Relaxed structures from a DFT study of these cases:
- Ge on Ga's site with added H near the interface of amorphous Al2O3 on amorphous InGa3Zn2O8
- Ge on Ga's site near the interface of amorphous Al2O3 on amorphous InGa3Zn2O8

They can include metastable forms and reference structures, such as a clean host or a free molecule. Learned potentials proposed many of the starting structures, and made any amorphous part.

A periodic cell (Al52Ga29GeHIn10O158Zn20, charge +2), relaxed in r2SCAN:
271
Lattice="11 0 0 0 11 0 0 0 25.3497" pbc="T T T"
Ga 8.353 3.876 0.218
O 7.838 9.379 0.228
O 0.264 9.9 0.272
In 2.516 3.909 0.415
Zn 7.503 0.325 0.705
Zn 3.59 0.697 0.677
O 5.615 7.196 0.76
Ga 9.564 9.1 0.91
Ga 5.544 5.241 0.965
Ga 3.417 7.334 1.011
O 5.78 3.209 1.212
O 8.918 5.436 1.184
O 3.68 5.465 1.183
In 10.95 6.187 1.238
O 1.496 7.72 1.207
O 8.984 2.804 1.61
O 0.36 0.99 1.742
O 2.978 2.311 1.684
Zn 10.935 2.875 1.67
O 3.269 10.122 1.727
Zn 1.422 9.705 1.883
O 8.952 10.556 2.135
O 6.253 0.392 2.214
O 9.835 7.802 2.314
O 0.741 4.479 2.352
Ga 6.028 2.139 2.638
Zn 8.273 6.44 2.749
O 5.992 5.52 2.825
O 3.903 7.829 2.792
Ga 10.269 0.396 3.113
Zn 8.691 3.746 3.213
O 7.234 8.009 3.168
Ga 5.593 7.299 3.34
Ga 3.822 9.902 3.441
Ga 2.799 2.043 3.461
In 7.255 10.028 3.469
O 0.344 9.844 3.582
O 4.625 2.6 3.883
Zn 4.705 4.625 3.882
O 0.901 6.731 3.919
Ga 10.668 8.094 3.944
O 7.263 2.55 3.958
O 2.848 0.381 4.146
Ga 1.213 4.833 4.098
O 10.014 1.847 4.275
O 8.759 5.278 4.296
Zn 2.747 7.16 4.306
O 5.374 9.808 4.412
O 1.728 2.967 4.604
O 3.07 5.236 4.724
O 8.585 10.726 4.943
O 2.879 8.941 5.029
Zn 1.543 10.393 5.091
Ga 8.31 1.58 5.175
O 5.119 7.26 5.192
Ga 5.481 2.544 5.564
O 10.002 8.039 5.633
O 5.9 4.35 5.66
Zn 10.76 2.865 5.824
O 0.49 4.705 5.863
Ga 4.528 8.888 5.946
O 6.648 1.248 6.127
In 7.851 4.977 6.163
Zn 4.801 5.892 6.434
O 8.781 2.901 6.497
In 2.438 3.904 6.535
Zn 10.689 6.353 6.537
In 9.123 9.637 6.671
O 0.501 10.331 6.666
O 4.057 2.5 6.765
O 4.482 10.455 7.001
O 7.075 9.247 7.19
Ga 6.251 10.873 7.291
O 1.278 7.062 7.444
O 0.984 2.46 7.46
O 9.116 5.844 7.514
Ga 0.83 8.767 7.702
Zn 1.517 0.577 7.756
O 3.644 5.133 7.805
O 6.28 6.079 7.763
O 4.113 8.069 7.814
O 8.918 0.288 8.083
In 8.025 2.2 8.445
Ga 4.437 1.951 8.469
O 10.099 8.833 8.454
In 6.113 7.94 8.633
O 6.108 1.156 8.693
Zn 2.767 6.715 8.688
Ga 3.811 9.818 8.701
O 1.96 9.608 8.846
O 3.15 0.763 8.922
O 7.078 3.976 9.042
Ga 5.4 4.853 8.95
Ga 0.377 2.742 9.208
Zn 8.758 5.007 9.176
O 9.649 3.225 9.534
O 4.488 3.324 9.695
O 5.428 9.691 9.672
O 0.256 0.917 9.77
Ga 9.615 10.966 9.789
O 1.581 3.998 9.871
Ga 9.574 7.973 9.941
O 4.822 6.326 10.091
O 7.688 7.871 10.087
Zn 1.905 0.066 10.383
Zn 6.277 0.257 10.533
O 9.75 6.24 10.497
O 8.203 0.982 10.565
O 1.855 6.931 10.552
Ga 3.067 3.385 10.84
H 7.378 8.421 10.818
O 9.905 9.508 11
In 0.563 5.373 11.19
O 2.975 9.761 11.277
O 2.478 1.78 11.527
In 9.169 2.512 11.706
Ge 4.603 6.319 11.836
Ga 2.172 8.241 11.825
Zn 8.156 6.212 11.966
O 5.319 0.977 12.059
O 10.968 3.509 12.088
O 3.709 4.721 12.064
O 8.192 4.351 12.17
O 6.199 6.816 12.409
Zn 3.687 0.107 12.509
O 10.315 0.973 12.819
Ga 1.083 1.51 12.781
O 3.603 7.417 12.847
O 8.545 7.901 12.901
Ga 9.949 9.193 12.862
O 0.675 8.327 13.006
O 0.557 5.655 13.276
Ga 6.201 1.785 13.414
O 1.988 0.013 13.467
O 8.048 2.028 13.638
Ga 6.841 8.231 13.64
O 6.015 3.604 13.687
Zn 4.146 4.045 13.813
O 6.62 10.02 13.787
Al 0.168 4.044 13.89
Al 7.84 4.002 13.873
O 1.407 2.767 14.017
Al 0.701 7.055 14.286
O 9.732 9.997 14.48
Ga 9.468 0.907 14.615
O 9.535 3.952 14.611
O 7.539 5.596 14.755
Al 3.804 7.476 14.859
O 4.258 5.677 14.982
O 3.437 9.277 15.046
O 5.542 1.316 15.131
O 5.8 7.582 15.072
Al 2.06 10.447 15.117
O 2.148 6.777 15.18
Al 6.522 10.816 15.341
O 10.358 7.257 15.37
O 3.345 3.405 15.514
Al 5.924 5.752 15.623
Al 1.527 2.485 15.805
O 0.869 4.293 15.789
Al 2.565 5.11 15.833
Al 8.795 6.463 15.77
O 8.108 0.335 15.943
O 10.596 1.88 15.877
O 2.356 0.929 16.019
O 8.282 8.198 16.049
Al 9.997 8.978 16.006
O 0.749 9.619 16.014
Al 4.848 2.661 16.179
Al 9.842 3.517 16.397
O 5.884 4.097 16.47
O 5.791 9.76 16.515
Al 4.122 9.344 16.719
Al 6.647 8.191 16.768
O 9.04 5.138 16.935
O 8.157 2.83 16.969
O 4.086 7.615 16.951
O 6.756 6.356 17.165
Al 7.382 4.376 17.396
Al 8.047 1.173 17.509
O 2.656 5.289 17.574
O 2.977 10.18 17.627
O 4.403 1.929 17.671
O 1.648 2.567 17.739
Al 1.231 9.615 17.752
Al 2.779 1.011 17.911
Al 2.944 6.955 18.138
O 10.265 9.113 18.051
O 10.424 3.453 18.184
O 1.487 7.945 18.21
O 6.615 0.582 18.338
Al 1.308 4.32 18.361
O 9.468 0.804 18.486
Al 0.028 1.789 18.529
O 6.951 8.514 18.482
O 1.007 0.207 18.556
O 0.228 5.71 18.574
Al 10.857 7.415 18.945
Al 9.573 5.042 18.956
Al 7.352 6.809 18.957
O 7.608 4.771 19.099
O 9.102 6.852 19.052
Al 5.223 1.536 19.228
Al 9.555 10.232 19.339
Al 6.469 10.036 19.417
O 4.805 9.334 19.63
O 3.481 0.919 19.668
O 3.554 6.779 19.758
O 6.055 2.893 20.136
O 1.995 4.231 20.068
O 6.048 6.423 20.094
O 0.586 1.892 20.232
O 8.067 10.085 20.229
Al 1.099 0.143 20.467
Al 6.223 4.682 20.546
O 5.795 0.44 20.634
Al 4.997 7.821 20.631
O 2.202 9.726 20.581
O 9.882 4.694 20.677
O 0.28 7.486 20.664
Al 3.88 10.455 20.681
Al 3.037 5.491 20.828
O 10.556 10.302 20.752
Al 1.402 3.021 21.251
O 4.463 4.598 21.4
Al 6.66 1.795 21.497
Al 0.135 5.822 21.545
Al 1.817 8.145 21.532
O 6.35 8.596 21.574
O 1.893 6.247 21.927
O 3.685 8.183 21.879
Al 7.705 9.577 21.897
O 8.338 2.343 21.971
O 7.271 4.876 22.038
Al 8.953 4.202 22.143
O 1.102 0.399 22.263
O 2.778 2.438 22.255
O 0.513 3.983 22.396
O 4.003 10.918 22.491
Al 10.721 10.175 22.582
Al 4.214 3.385 22.67
O 9.192 9.059 22.72
O 9.867 6.029 22.772
O 7.192 0.108 22.853
O 5.704 2.449 22.852
Al 2.571 0.813 23.044
O 0.906 8.822 23.035
Al 8.536 1.37 23.469
Al 6.653 5.765 23.45
O 5.079 6.391 23.46
Al 9.322 7.471 23.546
Al 4.277 7.906 23.49
Al 5.46 10.805 23.537
O 10.037 0.484 23.87
O 9.324 3.758 23.941
O 7.653 7.114 24.046
Al 0.088 3.977 24.069
O 5.452 9.138 24.14
O 4.102 3.489 24.43
O 2.95 8.012 24.65
O 2.154 0.553 24.7
Al 5.758 2.607 24.773
O 6.691 4.578 24.83
Al 1.12 8.386 24.783
O 5.187 0.864 24.924
O 7.583 1.93 24.873
O 0.961 5.177 25.009
O 10.329 7.701 24.994
O 0.57 2.607 25.081
Al 6.639 8.191 25.067
Al 0.442 0.758 25.217

A periodic cell (Al52Ga29GeHIn10O158Zn20, charge +2), relaxed in r2SCAN:
271
Lattice="11 0 0 0 11 0 0 0 25.3497" pbc="T T T"
Ga 8.364 3.87 0.212
O 7.851 9.371 0.236
O 0.282 9.9 0.283
In 2.525 3.903 0.418
Zn 7.521 0.32 0.689
Zn 3.607 0.679 0.673
O 5.626 7.19 0.766
Ga 9.581 9.092 0.911
Ga 5.551 5.229 0.961
Ga 3.434 7.33 1.011
O 5.79 3.192 1.21
O 8.94 5.431 1.157
O 3.69 5.46 1.184
In 10.966 6.185 1.219
O 1.512 7.718 1.207
O 8.995 2.787 1.595
O 2.989 2.294 1.676
Zn 10.942 2.874 1.666
O 3.287 10.116 1.743
O 0.381 0.99 1.757
Zn 1.44 9.696 1.893
O 8.979 10.549 2.133
O 6.264 0.361 2.192
O 0.761 4.479 2.33
O 9.855 7.791 2.315
Ga 6.028 2.104 2.625
Zn 8.297 6.402 2.736
O 6.004 5.491 2.819
O 3.929 7.82 2.796
Ga 10.289 0.388 3.123
Zn 8.698 3.675 3.224
O 7.263 7.976 3.163
Ga 5.618 7.269 3.333
Ga 2.793 2.003 3.447
In 7.282 10.001 3.439
Ga 3.851 9.877 3.454
O 0.366 9.836 3.601
O 4.623 2.556 3.869
Zn 4.718 4.58 3.867
O 0.935 6.735 3.917
Ga 10.688 8.081 3.943
O 7.26 2.489 3.957
Ga 1.229 4.835 4.073
O 2.866 0.352 4.164
O 9.993 1.839 4.274
O 8.769 5.227 4.272
Zn 2.786 7.144 4.312
O 5.416 9.784 4.407
O 1.722 2.95 4.574
O 3.085 5.211 4.702
O 8.601 10.691 4.934
O 2.948 8.907 5.066
Zn 1.587 10.323 5.114
Ga 8.296 1.534 5.198
O 5.166 7.214 5.189
Ga 5.466 2.469 5.554
O 5.897 4.277 5.642
O 10.022 8.026 5.636
Zn 10.725 2.89 5.796
O 0.493 4.708 5.83
Ga 4.632 8.86 5.953
O 6.642 1.196 6.144
In 7.843 4.913 6.128
Zn 4.846 5.827 6.424
O 8.763 2.87 6.504
In 2.432 3.861 6.49
Zn 10.651 6.32 6.539
O 4.029 2.434 6.743
In 9.095 9.589 6.657
O 0.562 10.318 6.709
O 4.545 10.41 7.034
O 7.067 9.164 7.183
O 0.947 2.474 7.415
Ga 6.323 10.835 7.365
O 9.072 5.794 7.471
O 1.176 7.073 7.508
Zn 1.532 0.633 7.691
O 3.62 5.072 7.764
O 6.23 5.98 7.801
O 4.216 8.017 7.817
Ga 0.791 8.794 7.798
O 8.765 0.261 8.04
Ga 4.409 1.879 8.443
Zn 2.82 6.731 8.395
In 7.995 2.218 8.483
O 10.051 8.954 8.521
O 6.08 1.135 8.729
In 6.238 7.859 8.702
Ga 3.857 9.74 8.706
O 3.106 0.683 8.873
Ga 5.398 4.781 9.022
O 2.031 9.394 8.975
Ga 0.3 2.711 9.155
O 7.07 3.952 9.178
Zn 8.688 5.135 9.23
O 9.613 3.238 9.543
O 0.215 0.848 9.642
O 4.409 3.251 9.682
O 5.469 9.627 9.702
Ga 9.567 10.895 9.722
O 1.519 3.932 9.847
O 7.745 7.373 10.047
Ga 9.476 7.947 9.958
O 4.843 6.189 10.211
O 10.054 6.255 10.293
Zn 1.852 10.979 10.321
O 8.197 0.972 10.541
Zn 6.284 0.215 10.575
Ga 2.959 3.225 10.789
O 2.186 6.815 10.802
O 9.835 9.492 11.018
In 0.55 5.276 11.221
O 3.009 9.793 11.318
O 2.375 1.651 11.492
H 6.009 7.816 11.545
Ge 3.749 6.242 11.559
In 9.116 2.544 11.679
Zn 7.904 6.357 11.825
Ga 2.143 8.405 12.01
O 5.293 1.014 12.056
O 10.947 3.445 12.126
O 8.245 4.507 12.136
O 3.356 4.572 12.079
O 6.123 7.277 12.341
Zn 3.646 0.19 12.528
O 10.246 0.938 12.811
Ga 1.005 1.471 12.797
O 3.516 7.388 12.918
Ga 9.889 9.221 12.883
O 8.601 7.874 13.023
O 0.624 8.33 13.041
O 0.592 5.63 13.285
Ga 6.197 1.83 13.401
O 1.94 10.977 13.481
O 8.037 2.111 13.604
O 6.011 3.666 13.584
Ga 6.91 8.372 13.693
Zn 4.174 4.105 13.788
Al 7.847 4.091 13.814
O 6.673 10.156 13.82
Al 0.168 4.027 13.916
O 1.391 2.725 14.02
Al 0.688 7.032 14.305
O 9.739 10.022 14.521
Ga 9.449 0.924 14.622
O 9.522 4 14.615
O 7.512 5.636 14.739
Al 3.81 7.485 14.866
O 4.26 5.698 14.982
O 3.435 9.289 15.046
O 5.537 1.393 15.129
O 5.813 7.628 15.075
Al 2.054 10.454 15.142
O 2.141 6.791 15.205
O 10.372 7.262 15.407
Al 6.51 10.902 15.382
O 3.337 3.432 15.498
Al 5.923 5.796 15.625
Al 8.794 6.484 15.736
Al 1.525 2.494 15.806
O 0.871 4.3 15.775
Al 2.563 5.122 15.833
O 10.578 1.908 15.876
O 8.102 0.402 15.958
O 2.361 0.944 16.025
Al 10.009 8.985 16.024
O 0.756 9.626 16.04
O 8.286 8.22 16.052
Al 4.831 2.709 16.188
Al 9.821 3.543 16.398
O 5.881 4.132 16.455
O 5.787 9.798 16.52
Al 4.124 9.357 16.718
Al 6.65 8.22 16.765
O 9.028 5.172 16.928
O 8.15 2.867 16.996
O 4.088 7.629 16.952
O 6.745 6.381 17.174
Al 7.372 4.417 17.393
Al 8.053 1.215 17.534
O 2.653 5.298 17.575
O 2.982 10.196 17.631
O 4.4 1.96 17.676
O 1.645 2.582 17.739
Al 1.239 9.627 17.773
Al 2.781 1.028 17.914
Al 2.945 6.965 18.138
O 10.269 9.127 18.068
O 10.424 3.475 18.182
O 1.493 7.958 18.228
O 6.615 0.607 18.342
Al 1.304 4.336 18.365
O 9.472 0.825 18.501
Al 0.03 1.81 18.532
O 6.954 8.541 18.48
O 1.012 0.224 18.562
O 0.227 5.728 18.579
Al 9.569 5.063 18.957
Al 7.353 6.835 18.956
Al 10.857 7.432 18.954
O 7.606 4.796 19.1
O 9.102 6.872 19.065
Al 5.224 1.558 19.23
Al 9.558 10.249 19.347
Al 6.471 10.058 19.419
O 4.81 9.35 19.635
O 3.485 0.936 19.669
O 3.562 6.789 19.756
O 6.061 2.911 20.136
O 2.001 4.243 20.068
O 6.056 6.445 20.102
O 0.589 1.908 20.236
O 8.069 10.099 20.234
Al 1.101 0.158 20.472
Al 6.233 4.702 20.544
O 5.799 0.459 20.635
Al 5.001 7.837 20.634
O 2.206 9.739 20.582
O 9.886 4.705 20.675
O 0.281 7.498 20.674
Al 3.883 10.471 20.68
Al 3.045 5.503 20.827
O 10.559 10.317 20.759
Al 1.415 3.032 21.251
O 4.47 4.611 21.402
Al 6.666 1.812 21.494
Al 0.141 5.829 21.546
Al 1.823 8.154 21.534
O 6.348 8.613 21.587
O 1.898 6.255 21.927
O 3.689 8.187 21.882
Al 7.713 9.584 21.9
O 8.347 2.347 21.966
O 7.28 4.882 22.039
Al 8.962 4.208 22.141
O 1.109 0.412 22.267
O 2.788 2.446 22.257
O 0.52 3.988 22.392
O 4.01 10.922 22.49
Al 10.729 10.182 22.586
Al 4.223 3.397 22.671
O 9.2 9.061 22.721
O 9.874 6.029 22.777
O 7.203 0.111 22.856
O 5.713 2.46 22.851
Al 2.58 0.821 23.047
O 0.918 8.834 23.039
Al 8.548 1.377 23.465
Al 6.662 5.767 23.453
O 5.089 6.394 23.468
Al 9.33 7.474 23.547
Al 4.288 7.909 23.491
Al 5.471 10.801 23.53
O 10.045 0.483 23.877
O 9.335 3.747 23.934
O 7.662 7.114 24.049
Al 0.099 3.972 24.066
O 5.461 9.139 24.148
O 4.112 3.492 24.433
O 2.166 0.548 24.702
O 2.964 8.015 24.653
Al 5.766 2.603 24.769
O 6.699 4.575 24.831
Al 1.138 8.393 24.784
O 5.195 0.862 24.915
O 7.591 1.929 24.868
O 0.978 5.172 24.997
O 10.345 7.706 24.991
O 0.58 2.603 25.081
Al 6.648 8.188 25.072
Al 0.456 0.755 25.224

A periodic cell (Al52Ga29GeHIn10O158Zn20, charge +2), relaxed in r2SCAN:
271
Lattice="11 0 0 0 11 0 0 0 25.3497" pbc="T T T"
Ga 8.357 3.881 0.226
O 7.855 9.373 0.237
O 0.274 9.902 0.285
In 2.514 3.905 0.427
Zn 7.534 0.319 0.698
Zn 3.595 0.692 0.673
O 5.631 7.198 0.78
Ga 9.579 9.09 0.925
Ga 5.545 5.229 0.951
Ga 3.419 7.334 1.002
O 5.786 3.188 1.208
O 8.938 5.441 1.175
O 3.687 5.467 1.173
In 10.966 6.184 1.23
O 1.504 7.722 1.204
O 8.972 2.805 1.623
O 2.983 2.3 1.684
Zn 10.922 2.873 1.685
O 3.279 10.131 1.74
O 0.369 0.99 1.76
Zn 1.436 9.705 1.894
O 8.981 10.549 2.144
O 6.27 0.354 2.191
O 0.765 4.472 2.337
O 9.865 7.792 2.332
Ga 6.037 2.098 2.619
O 6.018 5.49 2.799
Zn 8.308 6.415 2.762
O 3.925 7.836 2.773
Ga 10.292 0.383 3.139
O 7.267 7.994 3.148
Zn 8.669 3.71 3.247
Ga 5.622 7.277 3.27
Ga 3.851 9.889 3.447
Ga 2.808 2.008 3.458
In 7.289 10.013 3.462
O 0.374 9.835 3.609
O 4.639 2.55 3.87
Zn 4.754 4.575 3.868
O 0.957 6.726 3.911
O 7.265 2.474 3.963
Ga 10.714 8.074 3.957
Ga 1.251 4.828 4.078
O 2.861 0.354 4.167
O 10.024 1.842 4.291
O 8.757 5.25 4.313
Zn 2.812 7.137 4.294
O 5.414 9.809 4.408
O 1.739 2.95 4.589
O 3.111 5.205 4.69
O 8.634 10.693 4.944
O 2.941 8.906 5.048
O 5.163 7.231 5.133
Zn 1.589 10.326 5.125
Ga 8.332 1.546 5.202
Ga 5.514 2.475 5.544
O 5.93 4.283 5.627
O 10.087 8.024 5.665
Zn 10.745 2.906 5.825
O 0.534 4.715 5.847
Ga 4.617 8.857 5.932
O 6.687 1.201 6.158
In 7.856 4.974 6.197
Zn 4.858 5.851 6.367
O 8.79 2.894 6.506
In 2.474 3.858 6.491
Zn 10.735 6.33 6.581
O 4.072 2.43 6.735
In 9.17 9.613 6.678
O 0.597 10.288 6.743
O 4.554 10.422 7.005
O 7.143 9.192 7.225
Ga 6.324 10.826 7.348
O 0.982 2.482 7.453
O 9.157 5.819 7.53
O 1.266 7.023 7.61
Zn 1.545 0.631 7.714
O 3.696 5.069 7.732
O 6.309 6.013 7.699
O 4.244 8.028 7.771
Ga 0.855 8.751 7.828
O 8.905 0.285 8.068
Ga 4.451 1.888 8.439
In 8.036 2.207 8.467
Zn 2.93 6.706 8.546
O 10.098 8.878 8.511
O 6.122 1.128 8.718
In 6.248 7.858 8.689
Ga 3.881 9.75 8.678
O 3.144 0.7 8.873
Ga 5.425 4.798 8.918
O 2.067 9.427 8.993
O 7.098 3.965 9.081
Ga 0.364 2.744 9.204
Zn 8.735 5.094 9.233
O 9.653 3.251 9.548
O 0.267 0.887 9.734
O 4.483 3.269 9.662
O 5.488 9.642 9.665
Ga 9.609 10.946 9.778
O 1.604 3.98 9.854
Ga 9.428 7.948 9.923
O 4.8 6.252 10.013
O 7.712 7.319 10.105
Zn 1.929 0.021 10.345
O 10.037 6.291 10.505
Zn 6.298 0.214 10.563
O 8.214 1 10.552
Ga 3.073 3.311 10.81
O 2.337 6.871 10.829
O 9.776 9.489 11.01
In 0.729 5.35 11.232
H 6.354 7.217 11.372
O 3.031 9.811 11.355
O 2.456 1.736 11.516
Ge 4.043 6.41 11.619
In 9.169 2.544 11.69
Zn 8.44 6.245 11.878
O 5.315 1.025 12.041
O 3.543 4.697 12.047
Ga 2.155 8.414 12.03
O 10.992 3.508 12.095
O 8.216 4.418 12.148
O 5.842 7.125 12.205
Zn 3.676 0.203 12.551
O 10.283 0.986 12.81
Ga 1.05 1.512 12.777
O 8.467 7.858 12.949
Ga 9.835 9.187 12.861
O 3.467 7.436 13.018
O 0.586 8.328 13.021
O 0.604 5.653 13.301
Ga 6.192 1.836 13.397
O 1.951 0.008 13.481
O 8.035 2.083 13.615
O 6.002 3.657 13.64
Ga 6.737 8.284 13.561
Zn 4.15 4.122 13.793
Al 7.831 4.056 13.843
O 6.6 10.072 13.763
Al 0.168 4.043 13.899
O 1.394 2.753 14.023
Al 0.686 7.054 14.32
O 9.696 10.01 14.475
Ga 9.445 0.929 14.604
O 9.524 3.988 14.599
O 7.506 5.623 14.736
Al 3.764 7.491 14.909
O 4.221 5.694 15.017
O 5.776 7.597 15.028
O 5.523 1.354 15.109
O 3.401 9.301 15.079
Al 2.031 10.468 15.14
O 2.102 6.798 15.27
Al 6.497 10.85 15.324
O 10.324 7.272 15.365
O 3.327 3.422 15.502
Al 5.903 5.771 15.615
Al 1.513 2.495 15.809
O 0.85 4.295 15.793
Al 8.755 6.491 15.761
O 8.082 0.368 15.926
O 10.572 1.897 15.868
Al 2.546 5.114 15.852
O 2.344 0.946 16.033
Al 9.97 8.994 16.003
O 0.714 9.644 16.027
O 8.268 8.226 16.069
Al 4.823 2.683 16.174
Al 9.828 3.54 16.39
O 5.871 4.112 16.456
O 5.771 9.783 16.494
Al 4.104 9.372 16.738
Al 6.627 8.216 16.754
O 9.016 5.159 16.921
O 8.145 2.846 16.967
O 4.084 7.638 16.958
O 6.736 6.381 17.147
Al 7.367 4.388 17.386
Al 8.033 1.19 17.503
O 2.646 5.292 17.592
O 2.954 10.198 17.648
O 4.389 1.946 17.669
O 1.63 2.581 17.746
Al 1.206 9.629 17.766
Al 2.762 1.03 17.922
Al 2.93 6.966 18.137
O 10.256 9.126 18.069
O 10.404 3.469 18.183
O 1.475 7.958 18.213
O 6.601 0.595 18.333
Al 1.291 4.332 18.374
O 9.45 0.817 18.485
Al 0.008 1.807 18.537
O 6.924 8.532 18.474
O 0.987 0.224 18.567
O 0.212 5.725 18.575
Al 7.334 6.829 18.945
Al 10.842 7.43 18.948
Al 9.554 5.058 18.955
O 7.591 4.79 19.088
O 9.084 6.868 19.051
Al 5.215 1.554 19.226
Al 9.544 10.248 19.346
Al 6.457 10.053 19.416
O 4.793 9.352 19.632
O 3.472 0.941 19.673
O 3.543 6.793 19.758
O 6.049 2.909 20.134
O 1.983 4.243 20.077
O 6.038 6.439 20.091
O 0.57 1.908 20.239
O 8.054 10.088 20.229
Al 1.085 0.157 20.474
Al 6.217 4.699 20.544
O 5.79 0.457 20.631
Al 4.986 7.835 20.628
O 2.191 9.74 20.585
O 9.87 4.708 20.675
O 0.269 7.498 20.667
Al 3.867 10.473 20.681
Al 3.029 5.503 20.83
O 10.541 10.322 20.762
Al 1.396 3.03 21.259
O 4.456 4.613 21.404
Al 6.656 1.811 21.495
Al 0.126 5.832 21.544
Al 1.809 8.154 21.534
O 6.335 8.606 21.581
O 1.881 6.256 21.928
O 3.678 8.185 21.881
Al 7.699 9.579 21.897
O 8.336 2.35 21.972
O 7.268 4.885 22.037
Al 8.953 4.212 22.147
O 1.097 0.413 22.268
O 2.774 2.45 22.263
O 0.495 3.986 22.398
O 3.999 10.923 22.49
Al 10.715 10.184 22.589
Al 4.212 3.399 22.676
O 9.187 9.063 22.722
O 9.861 6.036 22.774
O 7.19 0.111 22.851
O 5.703 2.462 22.851
Al 2.568 0.822 23.049
O 0.902 8.834 23.038
Al 8.535 1.372 23.466
Al 6.654 5.77 23.454
O 5.08 6.394 23.48
Al 4.282 7.912 23.489
Al 5.46 10.803 23.532
Al 9.321 7.478 23.552
O 10.033 0.483 23.878
O 9.321 3.763 23.945
O 7.653 7.117 24.05
Al 0.086 3.974 24.075
O 5.458 9.14 24.147
O 4.104 3.493 24.438
O 2.955 8.024 24.647
O 2.152 0.557 24.703
Al 5.759 2.6 24.771
O 6.695 4.579 24.832
Al 1.125 8.396 24.784
O 5.181 0.864 24.913
O 7.586 1.925 24.873
O 0.971 5.175 25.001
O 10.335 7.706 24.997
O 0.559 2.606 25.093
Al 6.646 8.194 25.077
Al 0.444 0.759 25.231
